Relaxed surfaces of RbY5Te14 (P21/m)

Miller indices refer to the conventional cell with roughly a = 4.2 Å, b = 21.8 Å, c = 14.2 Å, beta = 98.5°. A slab's termination, or an adsorbate's site, needn't be the most stable one. Unless it was free, the lattice is the bulk crystal's, which may come from another functional.

A (10-1) slab (10 Rb, 140 Te and 50 Y atoms), relaxed in r2SCAN+rVV10 with the first 48 atoms held:
200
Lattice="14.1851 0 0 0 21.7784 0 0 0 37.5552" pbc="T T F"
Te 10.358 0.854 16.35
Te 10.358 10.035 16.35
Te 10.799 14.475 16.476
Te 10.799 18.192 16.476
Te 5.313 3.586 16.879
Te 5.313 7.303 16.879
Te 5.754 11.743 17.006
Te 5.754 20.924 17.006
Te 5.674 16.334 17.207
Te 2.202 1.061 17.543
Te 2.162 5.445 17.531
Te 2.202 9.828 17.543
Te 2.347 14.125 17.565
Te 2.347 18.543 17.565
Y 13.215 5.445 17.979
Y 13.174 1.051 18.057
Y 13.174 9.838 18.057
Y 13.404 14.082 18.089
Y 13.404 18.585 18.089
Te 10.672 12.19 18.242
Te 10.672 20.478 18.242
Te 10.745 3.228 18.457
Te 10.745 7.661 18.457
Rb 7.812 5.445 18.662
Rb 8.942 16.334 18.894
Te 6.009 14.117 19.099
Te 6.009 18.551 19.099
Te 6.081 1.3 19.314
Te 6.081 9.589 19.314
Y 3.35 3.193 19.466
Y 3.35 7.696 19.466
Y 3.58 11.94 19.498
Y 3.58 20.727 19.498
Y 3.539 16.334 19.576
Te 0.222 3.235 19.99
Te 0.222 7.654 19.99
Te 0.367 11.951 20.012
Te 0.407 16.334 20.025
Te 0.367 20.717 20.012
Te 11.08 5.445 20.349
Te 11 0.854 20.55
Te 11 10.035 20.55
Te 11.441 14.475 20.676
Te 11.441 18.192 20.676
Te 5.955 3.586 21.079
Te 5.955 7.303 21.079
Te 6.396 11.743 21.205
Te 6.396 20.924 21.205
Te 11.038 0.747 7.271
Te 11.038 10.142 7.271
Te 10.531 14.514 7.7
Te 10.531 18.154 7.7
Te 4.149 16.334 8.698
Te 10.041 12.094 8.979
Te 10.041 20.574 8.979
Te 1.12 0.995 9.098
Te 1.472 5.445 9.143
Te 1.12 9.894 9.098
Te 1.075 14.094 9.091
Te 1.075 18.574 9.091
Te 10.328 3.328 9.151
Te 10.328 7.561 9.151
Rb 6.647 5.445 9.481
Rb 7.863 16.334 9.661
Y 12.696 5.445 9.783
Y 12.417 1.077 9.93
Y 12.417 9.812 9.93
Y 12.443 14.063 9.951
Y 12.443 18.605 9.951
Te 4.752 14.121 10.442
Te 4.752 18.547 10.442
Te 4.891 1.175 10.763
Te 4.891 9.714 10.763
Y 2.142 16.334 11.015
Y 2.045 3.082 11.06
Y 2.045 7.807 11.06
Y 2.214 12.054 11.092
Y 2.214 20.614 11.092
Te 9.968 5.445 11.168
Te 13.294 3.3 11.82
Te 13.294 7.59 11.82
Te 13.363 11.945 11.842
Te 13.265 16.334 11.777
Te 13.363 20.723 11.842
Te 9.92 0.933 11.994
Te 9.92 9.957 11.994
Te 4.789 3.53 12.237
Te 4.789 7.359 12.237
Te 10.133 14.35 12.167
Te 10.133 18.318 12.167
Te 5.12 11.853 12.757
Te 5.069 16.334 12.762
Te 5.12 20.815 12.757
Te 1.636 1.039 13.409
Te 1.815 5.445 13.418
Te 1.636 9.85 13.409
Te 1.693 14.172 13.398
Te 1.693 18.496 13.398
Y 12.598 5.445 13.919
Te 9.973 12.076 13.866
Te 9.973 20.591 13.866
Y 12.545 1.072 13.978
Y 12.545 9.817 13.978
Y 12.709 14.086 13.982
Y 12.709 18.582 13.982
Te 10.134 3.295 14.142
Te 10.134 7.594 14.142
Rb 7.174 5.445 14.241
Rb 8.322 16.334 14.551
Te 5.372 14.182 14.758
Te 5.372 18.486 14.758
Te 5.462 1.302 15.108
Te 5.462 9.588 15.108
Y 2.737 3.171 15.305
Y 2.737 7.719 15.305
Y 2.966 11.979 15.295
Y 2.934 16.334 15.325
Y 2.966 20.688 15.295
Te 13.797 3.251 15.834
Te 13.797 7.639 15.834
Te 13.918 11.953 15.846
Te 13.918 20.715 15.846
Te 13.962 16.334 15.86
Te 10.392 5.445 16.09
Te 6.362 16.334 21.465
Te 2.836 1.063 21.709
Te 2.792 5.445 21.696
Te 2.836 9.826 21.709
Te 2.957 14.14 21.721
Te 2.957 18.528 21.721
Y 13.819 5.445 22.23
Y 13.788 1.09 22.26
Y 13.788 9.799 22.26
Y 14.017 14.06 22.25
Y 14.017 18.608 22.25
Te 11.292 12.191 22.447
Te 11.292 20.477 22.447
Te 11.382 3.293 22.797
Te 11.382 7.596 22.797
Rb 8.432 5.445 23.004
Rb 9.58 16.334 23.314
Te 6.62 14.185 23.414
Te 6.62 18.483 23.414
Y 4.045 3.197 23.574
Y 4.045 7.693 23.574
Y 4.209 11.961 23.577
Y 4.156 16.334 23.636
Y 4.209 20.706 23.577
Te 6.781 1.187 23.69
Te 6.781 9.702 23.69
Te 0.933 11.929 24.146
Te 0.754 16.334 24.137
Te 0.933 20.739 24.146
Te 0.876 3.282 24.157
Te 0.876 7.607 24.157
Te 11.633 0.964 24.798
Te 11.685 5.445 24.793
Te 11.633 9.926 24.798
Te 11.965 14.419 25.318
Te 11.965 18.248 25.318
Te 6.621 3.46 25.388
Te 6.621 7.429 25.388
Te 6.833 11.822 25.561
Te 6.833 20.846 25.561
Te 3.391 1.055 25.713
Te 3.391 9.834 25.713
Te 3.459 14.189 25.735
Te 3.459 18.479 25.735
Te 3.489 5.445 25.778
Te 6.786 16.334 26.388
Y 0.355 1.165 26.464
Y 0.427 5.445 26.54
Y 0.355 9.724 26.464
Y 0.524 13.971 26.496
Y 0.524 18.697 26.496
Te 11.863 12.064 26.793
Te 11.863 20.603 26.793
Te 12.002 3.231 27.113
Te 12.002 7.658 27.113
Y 4.311 3.174 27.604
Y 4.311 7.716 27.604
Y 4.337 11.967 27.625
Y 4.337 20.701 27.625
Y 4.058 16.334 27.772
Rb 8.891 5.445 27.894
Rb 10.107 16.334 28.074
Te 6.426 14.217 28.405
Te 1.097 16.334 28.412
Te 6.426 18.451 28.405
Te 1.494 3.204 28.464
Te 1.494 7.685 28.464
Te 1.449 11.884 28.457
Te 1.449 20.784 28.457
Te 6.713 1.205 28.576
Te 6.713 9.685 28.576
Te 12.605 5.445 28.857
Te 6.223 3.625 29.855
Te 6.223 7.265 29.855
Te 5.716 11.636 30.284
Te 5.716 21.032 30.284

A (13-2) slab (8 Rb, 112 Te and 40 Y atoms), relaxed in r2SCAN+rVV10 with the first 66 atoms held:
160
Lattice="15.4107 0 0 -5.2875 24.674 0 0 0 30.407" pbc="T T F"
Y 0.624 16.162 12.439
Te 10.777 6.302 12.502
Te 2.871 18.651 12.481
Y 13.005 8.715 12.602
Te 2.267 3.665 12.739
Te -0.692 6.071 12.92
Y 3.938 0.954 13.038
Te 11.615 3.533 12.987
Te 3.796 15.69 13.325
Y 11.473 18.268 13.273
Te 0.692 13.151 13.391
Te -2.267 15.558 13.573
Y 2.405 10.508 13.709
Te 12.54 0.572 13.831
Te 4.633 12.92 13.809
Y -0.624 3.061 13.873
Te 6.884 0.906 13.966
Te 10.289 13.219 14.011
Rb 7.399 15.345 13.972
Te -1.216 22.653 14.091
Te 1.071 0.354 14.256
Te 5.58 9.922 14.39
Y 0.643 20.08 14.427
Te 8.068 22.237 14.431
Te 10.649 10.387 14.466
Y -2.175 12.476 14.569
Te 2.309 7.533 14.8
Te 2.999 22.56 14.774
Te -0.546 9.872 14.924
Te 8.887 19.52 14.95
Y 3.938 4.929 15.155
Te 6.524 7.019 15.258
Te 11.593 7.483 15.334
Te 3.817 19.843 15.293
Y -4.168 21.999 15.297
Te 0.692 17.051 15.468
Te -2.309 19.427 15.633
Te 6.884 4.186 15.713
Rb 9.774 2.06 15.752
Te 10.289 16.5 15.758
Te 12.54 4.485 15.915
Y 2.386 14.345 15.851
Te 4.633 16.834 15.893
Y -0.643 6.898 16.015
Te 4.03 1.848 16.151
Te 1.071 4.254 16.333
Te 13.378 1.716 16.399
Y 0.413 23.811 16.451
Te 5.558 13.873 16.737
Y -2.175 16.451 16.686
Te 2.454 11.334 16.804
Te -0.505 13.741 16.985
Y 4.168 8.69 17.122
Te 6.396 11.103 17.221
Te 9.015 23.429 17.243
Y 1.139 1.244 17.285
Te 12.052 11.402 17.423
Rb 9.162 13.528 17.384
Te 3.359 23.763 17.379
Te 0.546 20.835 17.504
Te -2.454 23.211 17.668
Te 7.342 8.105 17.802
Y 2.405 18.263 17.839
Te 9.831 20.42 17.843
Te 12.412 8.57 17.878
Y -0.413 10.659 17.981
Te 4.321 1.715 7.851
Te -1.071 11.27 7.886
Te 9.468 8.981 8.066
Te 2.613 10.634 8.117
Te 9.059 11.692 8.185
Te 7.45 20.116 8.481
Te -2.776 20.586 8.489
Te -0.005 23.736 8.475
Y 0.381 8.657 8.652
Te 3.475 8.125 8.899
Te 10.449 4.988 9.024
Rb 6.895 6.617 8.962
Te 0.647 5.516 9.182
Te 0.972 20.765 9.239
Y 11.781 10.472 9.269
Y -1.242 18.157 9.438
Te 13.011 7.82 9.56
Te 1.912 17.506 9.811
Y 2.058 2.821 9.855
Te 5.017 3.459 9.919
Te -1.122 15.048 9.886
Y 10.044 19.933 9.971
Rb 5.661 17.284 10.086
Te 10.853 2.577 10.221
Te 2.73 14.758 10.192
Te 11.382 17.31 10.231
Y 0.585 12.395 10.319
Te 8.68 14.926 10.303
Y 13.146 4.904 10.545
Te 6.933 23.98 10.542
Te -3.09 24.553 10.661
Te 14.675 2.223 10.866
Y -1.316 22.045 10.907
Te 9.011 12.268 10.996
Te 7.228 21.246 11.012
Te 3.807 11.903 11.165
Te 1.063 24.491 11.185
Y 11.515 14.392 11.268
Te 0.566 9.393 11.508
Te -2.245 11.77 11.59
Y 2.162 6.736 11.746
Te 4.672 8.952 11.734
Te 2.031 21.614 11.707
Te 9.976 9.309 11.892
Y 9.556 23.935 12.012
Rb 7.985 3.78 12.113
Te -1.068 18.937 12.218
Te 5.155 6.064 12.253
Te -4.09 21.302 12.27
Te 8.511 18.304 12.354
Te 4.075 5.643 18.149
Te 1.203 7.998 18.197
Te 10.669 17.747 18.361
Te 4.902 20.663 18.393
Y 5.67 2.956 18.486
Te 13.38 5.619 18.696
Te 2.342 15.203 18.769
Y -2.432 20.251 18.752
Te 8.213 5.109 18.933
Te -0.544 17.613 18.894
Te 5.411 17.851 18.935
Y 4.118 12.57 19.214
Te 8.5 2.353 19.293
Y 1.27 5 19.404
Te 12.113 14.563 19.396
Te 14.48 2.673 19.464
Te 0.585 24.63 19.546
Rb 11.588 0.39 19.581
Y 2.15 21.965 19.74
Te 2.907 2.336 19.879
Te 9.947 24.52 19.877
Te 7.18 11.732 20.015
Te 4.119 9.649 20.129
Y -0.344 14.658 20.134
Y 5.564 7.054 20.383
Te 1.074 11.895 20.502
Y -2.284 23.918 20.473
Te 5.854 14.8 20.573
Te 5.016 21.967 20.824
Te 7.889 9.081 20.875
Te 2.301 19.14 20.937
Y 1.437 8.714 21.04
Te -1.455 9.445 21.013
Rb 10.794 11.346 20.992
Y 3.496 16.485 21.134
Te -4.351 21.745 21.078
Te -0.562 21.443 21.22
Te -1.217 6.685 21.288
Te -3.637 18.965 21.376
Te 8.092 5.884 21.597
Y -0.552 18.352 21.714
Te 2.918 6.216 21.794
Te -2.724 15.815 21.81
Te 0.991 15.849 22.675
